Relaxed point defects in HgZn3Te4 (Pm)

Each is one defect in a periodic cell, named by the atoms that it adds and removes. Nearby atoms may have rearranged, and its site needn't be the most stable one. Unless it was free, the lattice is the bulk crystal's, which may come from another functional.

Hg in place of one Te atom (Hg7Te23Zn18, charge -2), loosely relaxed in r2SCAN+rVV10:
48
Lattice="-7.5688 0 -7.1944 7.5721 0 -7.1979 0 -13.0622 0" pbc="T T T"
Te 0.039 -4.41 -11.631
Te 0.005 -8.734 -11.496
Te 0.044 -0.067 -11.524
Zn 2.58 -8.747 -10.889
Zn 2.563 -13.051 -10.784
Zn -1.28 -6.553 -10.793
Zn 2.562 -4.384 -10.804
Zn -1.232 -2.242 -10.825
Zn -1.219 -10.961 -10.672
Hg 5.73 -11.305 -8.891
Te 2.558 -8.633 -8.222
Te -1.446 -6.456 -8.166
Te -1.281 -2.255 -8.186
Te -4.902 -0.203 -8.15
Te 2.869 -12.929 -8.116
Te -1.402 -10.953 -8.075
Te -5.253 -8.729 -8.083
Te 6.319 -6.751 -8.115
Te -4.928 -4.396 -8.104
Te 2.713 -4.313 -8.146
Te 6.417 -1.838 -8.074
Zn -3.958 -10.909 -7.439
Zn 3.871 -6.521 -7.273
Hg 0.21 -0.076 -7.28
Hg -0.067 -8.664 -7.231
Zn -3.887 -6.677 -7.246
Zn -3.679 -2.259 -7.151
Zn 3.983 -2.162 -7.247
Hg -7.247 -11.769 -7.084
Zn 3.78 -10.612 -7
Hg 0.115 -4.381 -7.029
Hg 6.114 -9.466 -6.689
Te -3.889 -10.92 -4.762
Te -3.776 -6.555 -4.559
Te 3.788 -6.595 -4.57
Te 3.828 -2.26 -4.571
Te -3.749 -2.201 -4.489
Te 0.094 -0.131 -4.475
Te 3.746 -10.956 -4.36
Te 0.026 -8.759 -4.408
Te 0.03 -4.416 -4.242
Zn -1.317 -11.001 -4.132
Zn 2.629 -4.418 -3.556
Zn 2.581 -8.733 -3.472
Zn -1.315 -6.621 -3.536
Zn -1.286 -2.205 -3.464
Zn 2.602 -0.127 -3.546
Hg -0.132 -4.311 -0.136

Hg in place of one Te atom (Hg7Te23Zn18, charge -4), relaxed in r2SCAN+rVV10:
48
Lattice="-7.5688 0 -7.1944 7.5721 0 -7.1979 0 -13.0622 0" pbc="T T T"
Te 0.003 -13.034 -11.677
Te 0.007 -8.629 -11.573
Te 0.092 -4.297 -11.601
Zn 2.504 -13.009 -10.859
Zn 2.521 -8.733 -10.801
Zn -1.187 -6.444 -10.773
Zn 2.591 -4.331 -10.783
Zn -1.181 -2.124 -10.793
Zn -1.207 -10.854 -10.748
Hg 5.731 -9.889 -8.725
Te -4.94 -8.517 -8.163
Te -1.308 -2.241 -8.156
Te 2.653 -0.013 -8.198
Te -1.454 -10.901 -8.136
Te 2.612 -8.785 -8.131
Te 6.313 -7.17 -8.083
Te -1.362 -6.41 -8.145
Te 2.761 -4.388 -8.11
Te -4.967 -4.282 -8.078
Te 6.405 -1.975 -8.073
Te -5.13 -0.078 -8.084
Hg 6.089 -12.346 -7.416
Zn -3.983 -10.877 -7.351
Hg 7.196 -4.59 -7.386
Hg -0.002 -8.662 -7.261
Zn 3.913 -6.625 -7.255
Zn 3.927 -2.164 -7.267
Zn -3.773 -6.424 -7.162
Zn -3.753 -2.108 -7.238
Hg 0.051 -0.001 -7.212
Zn 3.92 -10.933 -7.021
Hg 0.155 -4.364 -6.978
Hg -7.004 -10.448 -6.891
Te -3.819 -10.87 -4.677
Te 3.865 -6.469 -4.567
Te 3.846 -2.15 -4.557
Te 0.107 -8.702 -4.478
Te -3.739 -6.529 -4.488
Te -3.738 -2.147 -4.528
Te 3.757 -10.844 -4.377
Te 0.097 -0.039 -4.415
Te 0.042 -4.379 -4.183
Zn -1.256 -10.976 -3.679
Zn 2.609 -8.598 -3.559
Zn -1.26 -6.66 -3.466
Zn 2.674 -4.317 -3.506
Zn -1.278 -2.127 -3.492
Zn 2.634 -0.014 -3.469

Hg in place of one Te atom (Hg7Te23Zn18, charge -1, atomic moments summing to 0.6 μB), relaxed in r2SCAN+rVV10:
48
Lattice="-7.5688 0 -7.1944 7.5721 0 -7.1979 0 -13.0622 0" pbc="T T T"
Hg 0.127 -12.38 -14.156
Te 0.045 -8.689 -11.557
Te 0.035 -4.383 -11.616
Te 0.05 -0.006 -11.379
Zn 2.636 -13.016 -10.769
Zn 2.584 -8.704 -10.833
Zn -1.28 -6.543 -10.8
Zn 2.565 -4.356 -10.808
Zn -1.275 -2.239 -10.845
Zn -1.212 -10.826 -10.655
Te 2.66 -8.652 -8.175
Te -1.448 -6.497 -8.166
Te -1.361 -2.239 -8.201
Te -4.943 -0.06 -8.186
Te 2.846 -12.924 -8.104
Te -1.397 -10.882 -8.066
Te -5.295 -8.714 -8.079
Te 6.294 -6.803 -8.075
Te -4.918 -4.37 -8.109
Te 2.654 -4.314 -8.146
Te 6.354 -1.977 -8.086
Zn -3.934 -10.817 -7.392
Hg 0.149 -0.066 -7.343
Hg 0.03 -8.643 -7.191
Zn -3.898 -6.668 -7.224
Zn 3.865 -6.473 -7.225
Zn -3.772 -2.183 -7.154
Zn 3.895 -2.165 -7.245
Zn 3.912 -10.645 -7.021
Hg 0.039 -4.382 -7.036
Hg 6.441 -9.673 -6.902
Te -3.877 -10.866 -4.727
Te 3.8 -2.203 -4.572
Te -3.775 -6.527 -4.545
Te 3.781 -6.544 -4.543
Te -3.748 -2.165 -4.496
Te 0.093 -0.098 -4.532
Te 3.811 -10.879 -4.396
Te 0.033 -8.718 -4.374
Zn -1.299 -10.953 -4.173
Te 0.014 -4.407 -4.249
Zn 2.603 -4.367 -3.56
Zn 2.584 -0.036 -3.616
Zn 2.584 -8.695 -3.473
Zn -1.334 -6.599 -3.489
Zn -1.257 -2.178 -3.515
Hg -1.831 -11.682 -1.791
Hg -0.079 -4.41 -0.096

Hg in place of one Te atom (Hg7Te23Zn18, charge -3, atomic moments summing to 0.5 μB), relaxed in r2SCAN+rVV10:
48
Lattice="-7.5688 0 -7.1944 7.5721 0 -7.1979 0 -13.0622 0" pbc="T T T"
Te 0.061 -4.408 -11.664
Te 0 -8.717 -11.579
Te 0.002 -0.074 -11.609
Zn 2.542 -8.768 -10.871
Zn 2.506 -13.056 -10.822
Zn -1.217 -10.944 -10.75
Zn -1.236 -6.546 -10.791
Zn 2.556 -4.38 -10.806
Zn -1.214 -2.256 -10.831
Hg 5.765 -11.747 -8.73
Te 2.588 -8.714 -8.208
Te -1.333 -2.318 -8.195
Te -4.933 -0.213 -8.157
Te 2.667 -12.999 -8.149
Te -1.41 -10.906 -8.137
Te -5.143 -8.704 -8.075
Te 6.363 -6.729 -8.07
Te -1.389 -6.482 -8.149
Te -4.924 -4.436 -8.116
Te 2.727 -4.346 -8.138
Te 6.334 -1.621 -8.083
Zn -3.925 -10.942 -7.391
Zn 3.883 -6.574 -7.274
Zn 3.923 -2.14 -7.269
Hg 0.03 -0.084 -7.307
Hg -0.008 -8.683 -7.159
Zn -3.819 -6.653 -7.201
Zn -3.73 -2.283 -7.178
Hg -7.045 -11.392 -7.019
Zn 3.8 -10.794 -7.05
Hg 0.126 -4.389 -6.991
Hg 6.012 -9.406 -6.938
Te -3.832 -10.924 -4.7
Te 3.809 -6.595 -4.569
Te 3.833 -2.266 -4.584
Te -3.756 -6.566 -4.518
Te -3.754 -2.197 -4.506
Te 0.102 -0.1 -4.511
Te 3.74 -10.963 -4.389
Te 0.049 -8.753 -4.359
Te 0.012 -4.384 -4.204
Zn -1.279 -10.969 -3.861
Zn 2.633 -4.421 -3.56
Zn 2.606 -0.137 -3.555
Zn 2.616 -8.731 -3.464
Zn -1.298 -6.622 -3.485
Zn -1.289 -2.125 -3.462
Hg -0.203 -4.157 -0.255

Zn in place of one Te atom (Hg6Te23Zn19, charge -2), relaxed in r2SCAN+rVV10:
48
Lattice="-7.5688 0 -7.1944 7.5721 0 -7.1979 0 -13.0622 0" pbc="T T T"
Te 0.048 -4.371 -11.61
Te 0.071 -0.011 -11.585
Te 0.022 -8.707 -11.51
Zn 2.616 -8.721 -10.896
Zn 2.58 -12.991 -10.804
Zn -1.284 -6.523 -10.807
Zn 2.581 -4.351 -10.806
Zn -1.211 -2.168 -10.831
Zn -1.209 -10.94 -10.676
Zn 5.708 -11.153 -8.676
Te 2.57 -8.589 -8.225
Te -1.439 -6.472 -8.177
Te -1.246 -2.162 -8.182
Te -4.849 -0.117 -8.154
Te 2.962 -12.856 -8.138
Te -1.365 -10.944 -8.082
Te -5.267 -8.713 -8.075
Te 6.316 -6.807 -8.107
Te -4.898 -4.361 -8.116
Te 2.711 -4.278 -8.146
Te 6.43 -1.973 -8.089
Zn -3.908 -10.836 -7.401
Zn 3.881 -6.476 -7.267
Hg -0.042 -8.67 -7.189
Zn -3.884 -6.66 -7.247
Zn -3.664 -2.214 -7.153
Zn 3.982 -2.123 -7.25
Hg 0.3 -0.016 -7.179
Hg 0.078 -4.365 -7.075
Zn 3.837 -10.528 -7.01
Hg 6.285 -9.584 -6.678
Te -3.859 -10.875 -4.752
Te 3.787 -6.558 -4.567
Te -3.755 -6.514 -4.56
Te 3.843 -2.194 -4.574
Te -3.74 -2.161 -4.493
Te 3.76 -10.889 -4.374
Te 0.012 -8.75 -4.393
Te 0.062 -0.029 -4.398
Te 0.044 -4.39 -4.273
Zn -1.389 -10.926 -3.759
Zn 2.64 -4.361 -3.577
Zn 2.59 -0.069 -3.561
Zn 2.547 -8.691 -3.471
Zn -1.289 -6.597 -3.525
Zn -1.257 -2.181 -3.5
Hg 0.101 -12.179 -0.162
Hg -0.081 -4.419 -0.098

Zn in place of one Te atom (Hg6Te23Zn19, charge -4), loosely relaxed in r2SCAN+rVV10:
48
Lattice="-7.5688 0 -7.1944 7.5721 0 -7.1979 0 -13.0622 0" pbc="T T T"
Hg -0.256 -9.39 -13.873
Te 0.029 -13.001 -11.702
Te 0.04 -4.316 -11.57
Te 0.199 -8.635 -11.162
Zn 2.593 -4.419 -10.794
Zn -1.225 -2.07 -10.84
Zn 2.52 0 -10.837
Zn 2.797 -8.853 -10.688
Zn -1.26 -6.463 -10.713
Zn -1.184 -10.916 -10.59
Zn 5.816 -10.039 -8.595
Te 6.375 -6.72 -8.165
Te -5.065 -4.294 -8.153
Te -1.471 -2.105 -8.204
Te 2.562 -0.131 -8.169
Te -5.268 -13.045 -8.075
Te 3.228 -9.169 -8.091
Te -5.135 -8.702 -8.113
Te -1.622 -6.41 -8.14
Te 2.6 -4.568 -8.128
Te 6.163 -2.078 -8.148
Te -1.393 -10.663 -8.011
Hg 6.77 -12.269 -7.623
Hg 0.574 -8.233 -7.578
Zn -3.898 -10.918 -7.309
Zn 3.724 -2.322 -7.284
Zn -3.924 -2.092 -7.253
Hg -0.078 -12.931 -7.172
Zn 3.93 -6.739 -7.25
Zn -4.024 -6.54 -7.192
Hg 7.363 -4.361 -7.236
Hg -0.081 -4.316 -7.162
Zn 4.327 -11.486 -7.003
Te -3.718 -10.991 -4.645
Te 0.107 -8.685 -4.632
Te 3.842 -6.585 -4.563
Te -3.789 -2.217 -4.561
Te 3.804 -2.189 -4.57
Te -3.728 -6.589 -4.512
Te 3.862 -10.931 -4.395
Te 0.046 -0.018 -4.376
Te 0.047 -4.353 -4.347
Zn 2.51 -8.735 -3.556
Zn -1.178 -6.634 -3.599
Zn 2.628 -4.386 -3.616
Zn -1.3 -2.176 -3.564
Zn -1.141 -10.819 -3.519
Zn 2.585 -0.023 -3.49

Zn in place of one Te atom (Hg6Te23Zn19, charge +1, atomic moments summing to 0.6 μB), loosely relaxed in r2SCAN+rVV10:
48
Lattice="-7.5688 0 -7.1944 7.5721 0 -7.1979 0 -13.0622 0" pbc="T T T"
Hg -0.014 -4.337 -14.34
Te 0.019 -0.017 -11.605
Te -0.006 -8.745 -11.544
Te 0.013 -4.365 -11.542
Zn -1.276 -10.945 -10.781
Zn 2.551 -8.676 -10.8
Zn -1.303 -6.535 -10.819
Zn 2.564 -4.359 -10.796
Zn -1.288 -2.179 -10.806
Zn 2.528 -0.05 -10.762
Te -4.902 -8.77 -8.154
Te 2.554 -8.638 -8.156
Te -1.416 -6.498 -8.179
Te -1.369 -2.195 -8.164
Te -4.863 -0.031 -8.152
Te -1.365 -10.896 -8.144
Te 6.195 -6.629 -8.136
Te -4.962 -4.369 -8.137
Te 2.666 -4.343 -8.143
Te 6.234 -2.053 -8.115
Te 2.631 -0.016 -8.122
Zn 5.985 -10.839 -7.85
Zn -3.771 -10.934 -7.155
Zn 3.61 -10.822 -7.248
Zn -3.83 -6.534 -7.189
Zn 3.768 -6.523 -7.171
Zn -3.782 -2.229 -7.156
Zn 3.809 -2.177 -7.165
Hg -7.483 -8.81 -7.139
Hg -0.055 -8.668 -7.104
Hg 0.05 -4.355 -7.109
Hg 0.009 -0.026 -7.094
Te 3.817 -10.89 -4.59
Te -3.824 -10.901 -4.479
Te -3.796 -6.534 -4.544
Te 3.774 -6.527 -4.533
Te -3.789 -2.186 -4.517
Te 3.787 -2.194 -4.525
Te 0.047 -8.686 -4.283
Te 0.006 -4.359 -4.315
Te 0.052 -0.032 -4.275
Zn -1.268 -10.892 -4.062
Zn 2.653 -13.052 -3.601
Zn 2.642 -8.733 -3.616
Zn -1.329 -6.519 -3.571
Zn 2.568 -4.355 -3.586
Zn -1.33 -2.203 -3.54
Hg 0.068 -12.728 -0.072

Zn in place of one Te atom (Hg6Te23Zn19, charge -1, atomic moments summing to 0.6 μB), relaxed in r2SCAN+rVV10:
48
Lattice="-7.5688 0 -7.1944 7.5721 0 -7.1979 0 -13.0622 0" pbc="T T T"
Te 0.05 -8.681 -11.584
Te 0.046 -4.359 -11.588
Te 0.059 -13.008 -11.543
Zn 2.619 -8.701 -10.855
Zn 2.627 -12.981 -10.848
Zn -1.279 -6.535 -10.808
Zn 2.586 -4.34 -10.81
Zn -1.224 -2.159 -10.844
Zn -1.238 -10.826 -10.711
Zn 5.794 -11.357 -8.65
Te 2.958 -12.853 -8.171
Te 2.608 -8.598 -8.193
Te -1.429 -6.485 -8.179
Te 2.671 -4.277 -8.151
Te -1.276 -2.147 -8.198
Te -1.364 -10.88 -8.112
Te 6.31 -6.776 -8.107
Te -4.871 -4.34 -8.136
Te 6.337 -2.127 -8.149
Te -4.908 -0.013 -8.132
Te -5.29 -8.69 -8.035
Hg 0.246 -13.033 -7.251
Zn -3.879 -10.763 -7.343
Zn 3.879 -6.451 -7.252
Zn -3.874 -6.643 -7.236
Zn -3.71 -2.158 -7.188
Zn 3.897 -2.119 -7.239
Hg -0.007 -8.643 -7.14
Hg 0.049 -4.363 -7.083
Zn 3.835 -10.571 -6.984
Hg 6.272 -9.542 -6.796
Te -3.782 -10.842 -4.681
Te -3.751 -6.505 -4.555
Te 3.793 -6.541 -4.563
Te 3.839 -2.165 -4.57
Te -3.745 -2.154 -4.527
Te 0.098 -0.059 -4.457
Te 3.751 -10.853 -4.366
Te 0.031 -8.749 -4.347
Te 0.049 -4.403 -4.291
Zn -1.284 -10.975 -3.75
Zn 2.638 -4.35 -3.594
Zn -1.25 -2.188 -3.582
Zn 2.592 -0.037 -3.557
Zn -1.294 -6.595 -3.525
Zn 2.562 -8.648 -3.425
Hg -0.022 -12.638 -0.037
Hg 0.013 -4.467 -0.038

Zn in place of one Te atom (Hg6Te23Zn19, charge -3, atomic moments summing to 0.6 μB), relaxed in r2SCAN+rVV10:
48
Lattice="-7.5688 0 -7.1944 7.5721 0 -7.1979 0 -13.0622 0" pbc="T T T"
Te 0.053 -4.37 -11.633
Te 0.052 -8.688 -11.496
Te 0.064 -0.001 -11.535
Zn 2.583 -12.982 -10.783
Zn 2.609 -8.726 -10.821
Zn -1.258 -6.523 -10.788
Zn 2.581 -4.347 -10.808
Zn -1.213 -2.184 -10.838
Zn -1.205 -10.889 -10.658
Zn 5.693 -11.306 -8.629
Te 2.618 -8.656 -8.157
Te -1.437 -6.503 -8.158
Te -1.386 -2.251 -8.209
Te -4.852 -0.118 -8.165
Te 2.865 -12.865 -8.124
Te -1.372 -10.988 -8.064
Te -5.256 -8.724 -8.079
Te 6.306 -6.736 -8.139
Te -4.962 -4.402 -8.13
Te 2.689 -4.296 -8.146
Te 6.368 -1.877 -8.093
Zn -3.9 -10.841 -7.36
Hg 7.388 -4.323 -7.351
Hg -7.441 -12.158 -7.265
Zn 3.866 -6.499 -7.275
Zn 3.911 -2.099 -7.269
Hg 0.258 -0.189 -7.251
Hg -0.016 -8.724 -7.216
Zn -3.889 -6.664 -7.243
Hg 0.053 -4.356 -7.086
Zn -3.77 -2.259 -7.149
Zn 4.007 -10.604 -6.992
Hg 6.468 -9.499 -6.878
Te -3.822 -10.862 -4.705
Te -3.758 -6.522 -4.554
Te 3.809 -6.543 -4.57
Te 3.842 -2.181 -4.586
Te -3.743 -2.155 -4.491
Te 3.796 -10.874 -4.373
Te 0.047 -8.704 -4.408
Te 0.07 0.001 -4.444
Te 0.045 -4.34 -4.281
Zn -1.31 -10.879 -3.647
Zn -1.275 -6.563 -3.561
Zn 2.647 -4.353 -3.591
Zn 2.577 -0.044 -3.581
Zn 2.571 -8.682 -3.482
Zn -1.241 -2.113 -3.509

Hg in place of one Te atom (Hg13Te47Zn36, charge +2), relaxed in r2SCAN+rVV10:
96
Lattice="7.5704 13.0622 -0.0018 -7.5704 13.0622 0.0018 7.5671 0 14.3905" pbc="T T T"
Zn 3.763 6.542 -0.001
Hg 0.02 8.722 0.047
Zn 3.761 10.88 0.01
Hg 0.016 13.072 0.022
Hg 7.583 13.071 0.049
Zn -3.818 15.245 0.005
Zn 3.761 15.245 0.001
Hg 0.015 17.437 0.032
Zn 3.762 19.607 0.005
Hg 0.017 4.381 0.055
Hg 0.021 21.788 0.054
Te 3.786 6.556 2.646
Te -3.782 10.881 2.644
Te 3.819 15.253 2.644
Te 3.804 10.894 2.657
Te -3.797 15.25 2.684
Te 3.805 19.607 2.652
Te 0.039 8.721 2.848
Te 7.606 13.075 2.847
Te 0.034 4.368 2.852
Te 0.053 13.05 2.867
Te 0.053 17.461 2.874
Te 0.039 21.787 2.854
Zn -1.25 15.255 3.22
Zn -1.301 10.872 3.542
Zn 2.572 4.398 3.571
Zn -1.276 6.547 3.578
Zn 2.585 8.729 3.598
Zn 6.295 10.898 3.579
Zn -4.995 13.04 3.57
Zn 2.626 13.081 3.562
Zn 6.304 15.252 3.58
Zn 2.628 17.426 3.568
Zn -1.307 19.639 3.554
Zn 2.587 21.77 3.595
Te 2.645 4.388 6.228
Te 6.116 6.509 6.188
Te 2.622 8.739 6.247
Te -1.451 10.95 6.185
Te 6.196 10.875 6.213
Te 2.661 13.109 6.22
Te 10.22 13.056 6.225
Hg -1.425 15.249 6.167
Te 6.203 15.261 6.208
Te 2.663 17.388 6.224
Te 6.189 19.636 6.209
Te 2.621 21.767 6.246
Zn 3.785 10.899 7.213
Zn 3.821 15.247 7.25
Zn 3.779 19.605 7.216
Zn 3.453 2.193 7.306
Zn 3.726 6.574 7.255
Hg 7.587 8.703 7.274
Hg 0.011 8.761 7.262
Hg 7.573 13.075 7.271
Hg 7.565 17.451 7.277
Hg 0.156 17.673 7.343
Zn 3.73 23.928 7.254
Hg 0.169 12.819 7.355
Te 3.789 6.551 9.872
Te 3.799 10.905 9.85
Te 11.368 10.894 9.868
Te 3.815 15.249 9.874
Te 11.355 15.252 9.873
Te 3.799 19.601 9.854
Te 7.606 8.726 10.049
Te 7.605 21.791 10.041
Te 7.598 4.365 10.084
Te 0.028 13.091 10.085
Te 7.61 13.081 10.051
Te 7.608 17.439 10.054
Zn 6.272 2.202 10.807
Zn 6.273 6.573 10.799
Zn 2.584 8.734 10.797
Zn 10.158 8.711 10.797
Zn 6.287 10.908 10.789
Zn 10.146 13.05 10.812
Zn 2.612 13.079 10.81
Zn 6.306 15.258 10.8
Zn 2.614 17.425 10.808
Zn 10.144 17.453 10.815
Zn 6.29 19.613 10.791
Zn 6.28 23.946 10.803
Te 6.172 2.196 13.414
Te 6.17 6.546 13.416
Te 2.622 8.713 13.439
Te 10.196 8.713 13.44
Te 6.167 10.895 13.415
Te 6.165 15.256 13.431
Te 6.172 19.612 13.417
Te 6.168 23.958 13.42
Te 2.625 13.068 13.452
Te 10.202 13.064 13.456
Te 2.624 17.426 13.452
Te 10.199 17.426 13.458
Zn 3.752 10.882 14.385
